Relaxed structures from a DFT study of a vacancy of O in Al2O3 (C2/m)

They can include metastable forms and reference structures, such as a clean host or a free molecule. Learned potentials proposed many of the starting structures, and made any amorphous part.

A periodic cell (Al152O227), relaxed in r2SCAN:
379
Lattice="-2.7301 11.64 10.9047 -11.8089 -11.64 0 1.8093 -4.365 16.3571" pbc="T T T"
Al -2.116 -1.454 0.996
O -12.085 -10.184 1.323
O -6.177 -5.819 1.323
Al -5.24 -4.364 1.613
O -8.333 -7.275 2.134
O -2.433 -2.909 2.132
O -2.434 0.001 2.131
O -10.746 -11.635 3.321
O -10.75 -8.725 3.319
O -4.835 -4.362 3.32
O -4.836 -1.451 3.321
Al -7.932 -7.273 3.843
Al -7.933 -4.364 3.843
Al -2.029 -2.909 3.839
Al -2.028 0 3.837
Al -2.027 2.911 3.842
O -6.992 -5.818 4.127
O -6.992 -2.908 4.129
O -1.092 -1.454 4.127
O -1.096 1.455 4.125
O -1.102 4.366 4.172
Al -11.062 -10.177 4.464
Al -11.052 -7.274 4.467
Al -5.152 -5.818 4.456
Al -5.151 -2.907 4.457
Al -5.152 0.002 4.458
O -9.225 -10.183 5.087
O -9.222 -7.274 5.088
O -9.225 -4.364 5.087
O -3.319 -2.903 5.088
O -3.319 0.013 5.087
O -3.321 2.934 5.093
O -11.217 -11.632 5.816
O -11.219 -8.729 5.812
O -5.312 -7.271 5.818
O -11.219 -5.819 5.812
O -5.309 -4.359 5.819
O -5.308 -1.446 5.82
O -5.307 1.47 5.822
Al -9.385 -11.637 6.448
Al -9.385 -2.912 6.449
Al -3.464 1.463 6.448
Al -3.546 4.365 6.427
Al -9.395 -8.73 6.453
Al -9.394 -5.818 6.453
Al -3.477 -4.358 6.451
Al -3.473 -1.444 6.451
O -7.545 -8.73 6.775
O -7.545 -5.818 6.775
O -13.444 -4.426 6.771
O -7.541 -2.907 6.775
O -1.632 -1.421 6.777
O -7.543 0 6.775
O -1.634 1.516 6.772
Al -6.61 -7.274 7.063
Al -12.563 -5.962 7.051
Al -6.607 -4.365 7.064
Al -0.702 -2.886 7.063
Al -6.604 -1.454 7.065
Al -0.701 0.053 7.062
Al -6.607 1.455 7.063
Al -0.754 3.053 7.052
O -9.694 -10.187 7.586
O -9.695 -7.274 7.587
O -3.791 -5.814 7.586
O -9.693 -4.361 7.587
O -3.789 -2.9 7.585
O -9.698 -1.456 7.585
O -3.788 0.016 7.585
O -3.76 2.938 7.581
O -3.761 5.793 7.581
O -12.123 -8.726 8.772
O -6.204 -7.274 8.771
O -12.123 -5.824 8.771
O -6.201 -4.364 8.772
O -12.112 -2.919 8.77
O -0.3 -2.904 8.772
O -6.2 -1.453 8.772
O -0.302 0.009 8.771
O -6.198 1.459 8.769
O -6.205 4.365 8.768
Al -9.3 -10.184 9.292
Al -9.298 -7.274 9.293
Al -3.392 -5.819 9.294
Al -9.297 -4.364 9.293
Al -3.392 -2.909 9.294
Al -9.297 -1.455 9.292
Al -3.393 0.001 9.295
Al -9.3 1.454 9.292
Al -3.387 2.912 9.301
Al -3.387 5.817 9.3
Al -3.394 8.728 9.294
O -8.362 -11.64 9.582
O -8.361 -8.729 9.583
O -8.359 -5.819 9.583
O -2.454 -4.364 9.583
O -8.358 -2.909 9.582
O -2.456 -1.453 9.583
O -8.358 0.001 9.579
O -2.459 1.455 9.585
O -8.36 2.909 9.578
O -2.452 4.365 9.585
O -2.46 7.274 9.584
Al -6.522 -8.729 9.907
Al -12.416 -7.275 9.907
Al -6.519 -5.819 9.907
Al -12.423 -4.373 9.899
Al -6.518 -2.909 9.908
Al -12.424 -1.463 9.904
Al -0.613 -1.448 9.905
Al -6.517 0.001 9.908
Al -0.613 1.463 9.9
Al -6.519 2.91 9.909
Al -6.52 5.819 9.909
O -10.592 -13.096 10.538
O -10.591 -10.184 10.54
O -10.589 -7.275 10.542
O -4.686 -5.82 10.54
O -10.591 -4.367 10.539
O -4.686 -2.91 10.54
O -10.592 -1.457 10.537
O -4.687 0.001 10.54
O -10.593 1.453 10.538
O -4.687 2.912 10.537
O -4.687 5.818 10.537
O -4.689 8.729 10.539
O -6.681 -10.186 11.271
O -6.678 -7.274 11.271
O -12.581 -5.82 11.274
O -6.676 -4.365 11.271
O -12.582 -2.91 11.269
O -0.771 -2.913 11.271
O -6.677 -1.454 11.27
O -12.583 0 11.27
O -0.772 -0.001 11.27
O -6.677 1.456 11.268
O -0.772 2.91 11.274
O -6.678 4.365 11.268
O -6.678 7.274 11.268
Al -10.752 -11.642 11.901
Al -10.751 -8.731 11.903
Al -4.848 -7.275 11.902
Al -10.75 -5.82 11.902
Al -4.845 -4.365 11.902
Al -10.751 -2.912 11.9
Al 1.06 -2.915 11.901
Al -4.845 -1.455 11.902
Al -10.751 -0.001 11.901
Al -4.845 1.454 11.902
Al -10.751 2.91 11.903
Al -4.845 4.365 11.902
Al -4.845 7.276 11.902
O -8.91 -11.647 12.23
O -8.909 -8.733 12.231
O -3.004 -7.276 12.228
O -8.908 -5.821 12.231
O -3.003 -4.366 12.229
O -8.908 -2.911 12.228
O -3.003 -1.455 12.229
O -8.908 0 12.227
O -3.004 1.456 12.23
O -8.908 2.91 12.227
O -3.004 4.366 12.229
O -3.005 7.276 12.229
O -3.005 10.186 12.228
Al -7.974 -10.19 12.518
Al -7.972 -7.277 12.518
Al -2.065 -5.821 12.516
Al -7.97 -4.366 12.517
Al -2.065 -2.91 12.516
Al -7.971 -1.456 12.516
Al -13.875 0.001 12.518
Al -2.065 0.001 12.516
Al -7.971 1.455 12.516
Al -2.065 2.911 12.518
Al -7.971 4.365 12.517
Al -2.065 5.821 12.517
Al -2.065 8.731 12.516
O -11.065 -10.188 13.039
O -5.165 -8.729 13.038
O -11.064 -7.276 13.039
O -5.16 -5.82 13.038
O -11.065 -4.365 13.038
O -5.16 -2.91 13.038
O -11.065 -1.455 13.036
O 0.745 -1.46 13.037
O -5.161 0 13.037
O -11.065 1.455 13.037
O -5.161 2.91 13.036
O -5.162 5.82 13.036
O -7.571 -10.188 14.226
O -7.57 -7.276 14.226
O -1.663 -5.822 14.224
O -7.568 -4.365 14.225
O -13.474 -2.907 14.224
O -1.664 -2.911 14.225
O -7.568 -1.455 14.224
O -1.665 0 14.225
O -7.567 1.456 14.224
O -1.665 2.911 14.226
O -7.566 4.367 14.224
O -1.665 5.822 14.225
Al -10.664 -13.097 14.745
Al -10.664 -10.186 14.746
Al -4.761 -8.731 14.745
Al -10.663 -7.275 14.746
Al -4.759 -5.821 14.746
Al -10.664 -4.364 14.745
Al 1.146 -4.367 14.745
Al -4.759 -2.911 14.745
Al -10.664 -1.454 14.744
Al -4.76 0 14.745
Al -10.664 1.457 14.746
Al -4.76 2.91 14.745
Al -4.759 5.821 14.744
O -9.727 -14.552 15.033
O -9.728 -11.642 15.036
O -9.726 -8.731 15.035
O -3.82 -7.277 15.032
O -9.726 -5.819 15.035
O -3.821 -4.366 15.034
O -9.726 -2.909 15.033
O -3.822 -1.455 15.034
O -9.725 0.001 15.031
O -3.822 1.455 15.034
O -9.723 2.911 15.031
O -3.822 4.365 15.033
O -3.822 7.276 15.032
Al -7.886 -11.643 15.361
Al -7.885 -8.731 15.362
Al -1.979 -7.276 15.36
Al -7.885 -5.82 15.361
Al -1.979 -4.366 15.36
Al -7.885 -2.91 15.36
Al -1.98 -1.455 15.36
Al -13.789 -1.449 15.361
Al -7.885 0.001 15.359
Al -1.981 1.456 15.36
Al -7.884 2.912 15.36
Al -1.98 4.368 15.361
Al -1.98 7.279 15.36
O -6.053 -11.641 15.993
O -6.053 -8.731 15.993
O -11.958 -7.274 15.992
O -6.051 -5.821 15.993
O -11.957 -4.363 15.991
O -0.149 -4.365 15.991
O -6.052 -2.91 15.992
O -11.957 -1.452 15.991
O -0.149 -1.454 15.993
O -6.052 0.001 15.992
O -0.149 1.455 15.994
O -6.052 2.912 15.992
O -6.051 5.824 15.993
O -8.044 -13.095 16.723
O -8.043 -10.186 16.724
O -8.043 -7.275 16.724
O -2.139 -5.82 16.721
O -8.043 -4.366 16.723
O -2.138 -2.908 16.723
O -8.042 -1.455 16.722
O -2.14 0.001 16.724
O -8.043 1.457 16.722
O -2.139 2.91 16.724
O -2.139 5.823 16.722
O -2.139 8.736 16.721
Al -6.211 -10.185 17.356
Al -6.211 -7.275 17.356
Al -12.116 -5.818 17.353
Al -6.211 -4.365 17.354
Al -12.116 -2.907 17.353
Al -0.306 -2.909 17.354
Al -6.212 -1.455 17.353
Al -0.308 0.001 17.353
Al -6.213 1.458 17.353
Al -0.307 2.911 17.354
Al -6.211 4.37 17.354
O -10.278 -11.64 17.685
O -10.276 -8.73 17.68
O -4.368 -7.274 17.681
O -10.275 -5.821 17.681
O -4.369 -4.364 17.683
O -10.274 -2.911 17.68
O -4.37 -1.454 17.683
O -10.272 -0.001 17.68
O -4.37 1.459 17.683
O -4.368 4.372 17.683
O -4.366 7.291 17.682
Al -9.337 -13.094 17.97
Al -9.337 -10.185 17.97
Al -9.337 -7.276 17.971
Al -3.43 -5.819 17.97
Al -9.337 -4.366 17.969
Al -3.431 -2.909 17.969
Al -9.336 -1.456 17.969
Al -3.434 0.003 17.968
Al -9.338 1.456 17.969
Al -3.433 2.916 17.969
Al -3.432 5.832 17.969
O -6.524 -8.729 18.491
O -6.524 -5.819 18.491
O -12.432 -4.363 18.488
O -6.527 -2.91 18.489
O -12.43 -1.454 18.488
O -0.622 -1.451 18.493
O -6.528 0.001 18.488
O -0.622 1.452 18.494
O -6.526 2.914 18.489
O -0.625 4.366 18.488
O -8.941 -10.188 19.677
O -8.937 -7.279 19.679
O -8.935 -4.367 19.677
O -3.029 -2.905 19.679
O -8.934 -1.456 19.677
O -3.041 0.001 19.68
O -8.934 1.455 19.677
O -3.03 2.909 19.679
O -3.03 5.821 19.678
Al -12.029 -7.273 20.194
Al -6.123 -5.819 20.199
Al -12.029 -4.364 20.195
Al -6.132 -2.912 20.197
Al -12.03 -1.454 20.195
Al -6.134 0 20.196
Al -0.218 1.456 20.199
Al -6.132 2.913 20.197
O -11.096 -8.728 20.483
O -11.092 -5.819 20.484
O -5.185 -4.362 20.487
O -11.092 -2.909 20.484
O -5.196 -1.455 20.485
O -5.196 1.456 20.485
O -5.186 4.363 20.488
Al -9.253 -8.736 20.821
Al -9.251 -5.825 20.814
Al -9.253 -2.913 20.813
Al -3.36 -1.457 20.807
Al -9.253 -0.001 20.812
Al -3.361 1.46 20.806
Al -3.344 4.367 20.814
Al -3.343 7.278 20.812
O -7.417 -5.821 21.444
O -7.422 -2.913 21.445
O -7.422 -0.001 21.446
O -1.513 1.433 21.45
O -7.421 2.911 21.445
O -1.512 4.355 21.443
O -1.512 7.27 21.444
O -9.408 -7.282 22.174
O -9.411 -4.371 22.174
O -9.412 -1.459 22.175
O -3.528 0 22.177
O -3.498 2.896 22.179
O -3.5 5.812 22.176
Al -7.579 -4.368 22.807
Al -7.585 -1.459 22.807
Al -7.585 1.456 22.807
Al -1.656 2.903 22.804
Al -1.666 5.81 22.807
O -11.635 -5.853 23.133
O -11.639 -2.926 23.133
O -5.744 -1.46 23.132
O -5.744 1.46 23.132
Al -10.702 -7.327 23.419
Al -10.705 -4.389 23.42
Al -10.706 -1.466 23.422
Al -4.824 0 23.425
Al -4.798 2.91 23.42
O -7.895 -2.913 23.943
O -7.892 -0.001 23.943
O -1.981 4.35 23.941
O -1.983 7.266 23.941
O -10.303 -4.372 25.128
O -10.302 -1.459 25.129
O -4.39 2.906 25.126
Al -7.492 -0.001 25.651
O -6.552 1.454 25.936
O -0.649 5.817 25.939
Al -10.615 -2.915 26.264

A periodic cell (Al152O227, charge -1, net moment 1 μB), relaxed in r2SCAN:
379
Lattice="-2.7301 11.64 10.9047 -11.8089 -11.64 0 1.8093 -4.365 16.3571" pbc="T T T"
Al -2.115 -1.452 0.996
O -12.084 -10.182 1.32
O -6.179 -5.821 1.327
Al -5.24 -4.366 1.615
O -8.334 -7.275 2.132
O -2.431 -2.908 2.132
O -2.43 0.003 2.132
O -10.75 -11.637 3.312
O -10.747 -8.722 3.313
O -4.838 -4.365 3.321
O -4.837 -1.456 3.32
Al -7.933 -7.276 3.841
Al -7.934 -4.365 3.843
Al -2.027 -2.907 3.84
Al -2.025 0.005 3.84
Al -2.028 2.919 3.842
O -6.994 -5.82 4.127
O -6.994 -2.91 4.129
O -1.09 -1.452 4.123
O -1.091 1.462 4.123
Al -11.053 -10.182 4.453
Al -11.061 -7.272 4.456
Al -5.153 -5.821 4.458
Al -5.152 -2.91 4.458
Al -5.153 0.001 4.456
O -9.228 -10.182 5.064
O -9.227 -7.269 5.082
O -9.228 -4.362 5.086
O -3.321 -2.91 5.086
O -3.321 0.001 5.086
O -3.324 2.913 5.086
O -11.222 -11.639 5.81
O -11.223 -8.719 5.804
O -5.309 -7.272 5.817
O -11.219 -5.816 5.818
O -5.311 -4.365 5.819
O -5.309 -1.457 5.818
O -5.311 1.454 5.818
Al -9.378 -8.731 6.447
Al -9.385 -2.914 6.449
Al -3.48 4.367 6.448
Al -9.393 -11.639 6.471
Al -9.386 -5.827 6.455
Al -3.478 -4.364 6.451
Al -3.476 -1.455 6.451
Al -3.477 1.457 6.45
O -7.531 -8.727 6.757
O -7.541 -5.824 6.772
O -13.451 -4.366 6.777
O -7.541 -2.916 6.775
O -1.637 -1.457 6.769
O -7.536 -0.009 6.777
O -1.638 1.459 6.769
O -1.64 4.365 6.774
Al -6.603 -7.278 7.067
Al -12.512 -5.821 7.066
Al -6.606 -4.371 7.066
Al -0.693 -2.908 7.063
Al -6.602 -1.462 7.065
Al -0.7 0.001 7.066
Al -6.605 1.449 7.065
Al -0.695 2.91 7.063
O -9.688 -10.154 7.546
O -9.695 -7.28 7.583
O -3.797 -5.82 7.584
O -9.697 -4.371 7.585
O -3.797 -2.911 7.586
O -9.694 -1.462 7.585
O -3.79 0 7.587
O -3.797 2.912 7.585
O -3.799 5.823 7.584
O -12.123 -8.724 8.772
O -6.216 -7.29 8.777
O -12.115 -5.819 8.773
O -6.213 -4.381 8.775
O -12.11 -2.912 8.773
O -0.312 -2.915 8.771
O -6.205 -1.468 8.774
O -0.35 0.002 8.777
O -6.205 1.448 8.774
O -6.204 4.363 8.774
Al -9.291 -10.406 9.292
Al -9.294 -7.361 9.295
Al -3.398 -5.825 9.294
Al -9.296 -4.403 9.294
Al -3.392 -2.914 9.295
Al -9.294 -1.473 9.292
Al -3.38 -0.001 9.296
Al -9.288 1.443 9.3
Al -3.393 2.913 9.294
Al -3.396 5.825 9.291
Al -3.395 8.734 9.289
O -8.376 -8.833 9.576
O -8.372 -5.869 9.581
O -2.461 -4.372 9.582
O -8.364 -2.935 9.581
O -2.459 -1.463 9.59
O -8.356 -0.016 9.588
O -2.461 1.462 9.591
O -8.356 2.904 9.589
O -2.463 4.372 9.582
O -2.459 7.279 9.58
Al -6.542 -8.758 9.911
Al -12.425 -7.278 9.912
Al -6.532 -5.841 9.911
Al -12.424 -4.367 9.908
Al -6.522 -2.924 9.909
Al -12.423 -1.456 9.907
Al -0.6 -1.457 9.911
Al -6.515 -0.01 9.908
Al -0.605 1.459 9.914
Al -6.516 2.906 9.908
Al -6.518 5.819 9.909
O -10.595 -7.276 10.54
O -4.692 -5.825 10.539
O -10.592 -4.37 10.539
O -4.69 -2.919 10.539
O -10.59 -1.459 10.537
O -4.686 -0.004 10.538
O -10.589 1.453 10.537
O -4.689 2.911 10.54
O -4.69 5.823 10.539
O -4.688 8.731 10.538
O -10.611 -13.129 10.581
O -10.619 -10.145 10.584
O -6.652 -10.149 11.301
O -6.684 -7.276 11.273
O -12.586 -5.816 11.27
O -6.683 -4.372 11.271
O -12.582 -2.91 11.269
O -0.789 -2.925 11.273
O -6.677 -1.461 11.27
O -12.58 -0.001 11.269
O -0.788 0 11.276
O -6.676 1.452 11.271
O -0.793 2.928 11.275
O -6.677 4.365 11.272
O -6.677 7.276 11.272
Al -10.76 -11.64 11.886
Al -10.754 -8.742 11.896
Al -4.847 -7.283 11.898
Al -10.749 -5.829 11.897
Al -4.849 -4.372 11.899
Al -10.749 -2.915 11.9
Al 1.058 -2.897 11.893
Al -4.846 -1.46 11.9
Al -10.749 -0.002 11.899
Al -4.846 1.452 11.902
Al -10.75 2.909 11.9
Al -4.848 4.365 11.903
Al -4.846 7.276 11.902
O -8.903 -11.641 12.194
O -8.914 -8.723 12.244
O -3.002 -7.272 12.231
O -8.91 -5.819 12.234
O -3.01 -4.368 12.234
O -8.907 -2.911 12.228
O -3.011 -1.456 12.237
O -8.907 0 12.228
O -3.011 1.455 12.238
O -8.907 2.909 12.229
O -3.012 4.369 12.234
O -3.006 7.275 12.227
O -3.005 10.186 12.223
Al -7.973 -10.181 12.503
Al -7.973 -7.275 12.52
Al -2.064 -5.818 12.517
Al -7.972 -4.366 12.52
Al -2.071 -2.912 12.518
Al -7.969 -1.456 12.517
Al -13.877 0.002 12.512
Al -2.069 -0.001 12.52
Al -7.969 1.454 12.518
Al -2.073 2.912 12.52
Al -7.97 4.364 12.519
Al -2.067 5.82 12.517
Al -2.067 8.731 12.513
O -5.145 -8.726 13.048
O -11.07 -7.276 13.038
O -5.163 -5.824 13.037
O -11.064 -4.367 13.035
O -5.164 -2.915 13.036
O -11.061 -1.456 13.033
O -5.165 -0.003 13.037
O -11.062 1.453 13.033
O -5.164 2.91 13.038
O -5.165 5.822 13.038
O -11.074 -10.19 13.053
O 0.735 -1.45 13.052
O -7.576 -10.187 14.219
O -7.566 -7.274 14.229
O -1.665 -5.819 14.226
O -7.566 -4.366 14.226
O -13.476 -2.91 14.218
O -1.67 -2.91 14.227
O -7.564 -1.455 14.223
O -1.673 0.001 14.23
O -7.564 1.455 14.223
O -1.672 2.913 14.228
O -7.567 4.366 14.225
O -1.667 5.822 14.225
Al -10.662 -13.093 14.748
Al -10.662 -10.185 14.75
Al -10.664 -7.276 14.743
Al -4.759 -5.822 14.743
Al -10.662 -4.365 14.743
Al 1.145 -4.362 14.74
Al -4.759 -2.912 14.742
Al -10.661 -1.455 14.742
Al -4.759 0 14.743
Al -10.661 1.453 14.742
Al -4.759 2.911 14.744
Al -4.759 5.822 14.745
Al -4.753 -8.731 14.752
O -9.725 -14.55 15.039
O -9.723 -11.64 15.041
O -9.726 -8.729 15.041
O -3.818 -7.274 15.041
O -9.724 -5.821 15.033
O -3.822 -4.367 15.034
O -9.72 -2.911 15.024
O -3.823 -1.456 15.034
O -9.719 0 15.029
O -3.823 1.456 15.034
O -9.721 2.91 15.024
O -3.822 4.367 15.033
O -3.822 7.276 15.03
Al -7.883 -11.641 15.353
Al -7.884 -8.732 15.357
Al -1.978 -7.274 15.361
Al -7.884 -5.82 15.363
Al -1.98 -4.364 15.36
Al -7.882 -2.909 15.361
Al -13.782 -1.452 15.359
Al -1.98 -1.454 15.361
Al -7.881 -0.001 15.362
Al -1.98 1.458 15.362
Al -7.883 2.908 15.362
Al -1.979 4.369 15.363
Al -1.978 7.281 15.361
O -6.051 -11.641 15.992
O -6.051 -8.732 15.994
O -11.957 -7.274 15.992
O -6.049 -5.823 15.993
O -11.955 -4.366 15.988
O -0.148 -4.363 15.99
O -6.049 -2.912 15.989
O -11.957 -1.454 15.97
O -0.149 -1.453 15.994
O -6.049 0 15.989
O -0.149 1.457 15.996
O -6.051 2.912 15.989
O -6.051 5.822 15.992
O -8.04 -13.096 16.721
O -8.041 -10.185 16.724
O -8.04 -7.276 16.726
O -2.136 -5.82 16.724
O -8.037 -4.369 16.723
O -2.138 -2.909 16.724
O -8.038 -1.456 16.718
O -2.139 0.003 16.726
O -8.039 1.455 16.719
O -2.139 2.914 16.725
O -2.137 5.823 16.723
O -2.141 8.725 16.711
Al -6.212 -10.186 17.354
Al -6.211 -7.276 17.356
Al -12.113 -5.809 17.36
Al -6.207 -4.367 17.353
Al -12.105 -2.904 17.356
Al -0.307 -2.906 17.354
Al -6.209 -1.456 17.354
Al -0.308 0.006 17.356
Al -6.21 1.456 17.354
Al -0.307 2.918 17.356
Al -6.208 4.366 17.353
O -10.275 -11.636 17.68
O -10.274 -8.727 17.683
O -4.368 -7.277 17.684
O -10.269 -5.817 17.678
O -4.365 -4.368 17.679
O -10.259 -2.914 17.663
O -4.366 -1.455 17.678
O -10.265 -0.001 17.686
O -4.367 1.458 17.678
O -4.367 4.37 17.678
O -4.368 7.277 17.678
Al -9.337 -13.092 17.964
Al -9.336 -10.182 17.969
Al -9.336 -7.272 17.971
Al -3.429 -5.822 17.97
Al -9.331 -4.363 17.973
Al -3.432 -2.911 17.97
Al -9.33 -1.459 17.974
Al -3.434 0.002 17.971
Al -9.333 1.458 17.973
Al -3.433 2.913 17.971
Al -3.429 5.824 17.97
O -6.526 -8.73 18.492
O -6.524 -5.821 18.491
O -12.423 -4.357 18.489
O -6.511 -2.916 18.484
O -12.409 -1.48 18.458
O -0.622 -1.45 18.491
O -6.513 0 18.484
O -0.622 1.463 18.491
O -6.516 2.914 18.485
O -0.618 4.374 18.491
O -8.94 -10.177 19.678
O -8.943 -7.265 19.68
O -8.941 -4.356 19.682
O -3.03 -2.909 19.677
O -8.855 -1.477 19.661
O -3.032 0.001 19.677
O -8.87 1.467 19.663
O -3.032 2.911 19.678
O -3.034 5.819 19.677
Al -12.026 -7.237 20.2
Al -6.125 -5.819 20.2
Al -12.021 -4.277 20.2
Al -6.131 -2.911 20.198
Al -11.995 -1.222 20.204
Al -6.138 -0.002 20.199
Al -0.221 1.474 20.199
Al -6.134 2.907 20.198
O -11.097 -8.706 20.487
O -11.101 -5.771 20.486
O -5.184 -4.365 20.484
O -11.097 -2.81 20.482
O -5.19 -1.455 20.485
O 0.714 0.014 20.483
O -5.192 1.452 20.485
O -5.189 4.361 20.484
Al -9.254 -8.722 20.815
Al -9.26 -5.804 20.816
Al -9.265 -2.889 20.816
Al -3.348 -1.454 20.813
Al -9.261 -0.007 20.788
Al -3.35 1.457 20.813
Al -3.348 4.368 20.812
Al -3.345 7.279 20.815
O -7.418 -5.823 21.444
O -1.515 1.46 21.444
O -1.514 4.37 21.444
O -1.514 7.278 21.444
O -7.407 -2.927 21.454
O -7.418 -0.002 21.455
O -7.413 2.919 21.453
O -9.411 -7.274 22.177
O -9.409 -4.371 22.179
O -9.375 -1.501 22.21
O -3.504 0.001 22.175
O -3.505 2.911 22.174
O -3.505 5.818 22.174
Al -7.573 -4.366 22.804
Al -7.572 -1.462 22.814
Al -7.575 1.454 22.811
Al -1.673 2.915 22.803
Al -1.671 5.83 22.799
O -11.641 -5.823 23.138
O -11.642 -2.918 23.147
O -5.728 -1.459 23.137
O -5.73 1.454 23.137
Al -10.703 -7.276 23.423
Al -10.702 -4.367 23.422
Al -10.701 -1.461 23.406
Al -4.796 -0.001 23.423
Al -4.798 2.912 23.422
O -1.989 4.369 23.94
O -1.991 7.277 23.941
O -7.869 -2.924 23.954
O -7.879 -0.003 23.951
O -10.297 -4.368 25.13
O -10.305 -1.453 25.122
O -4.396 2.91 25.131
Al -7.483 -0.005 25.655
O -6.548 1.452 25.947
O -0.647 5.823 25.937
Al -10.613 -2.909 26.258
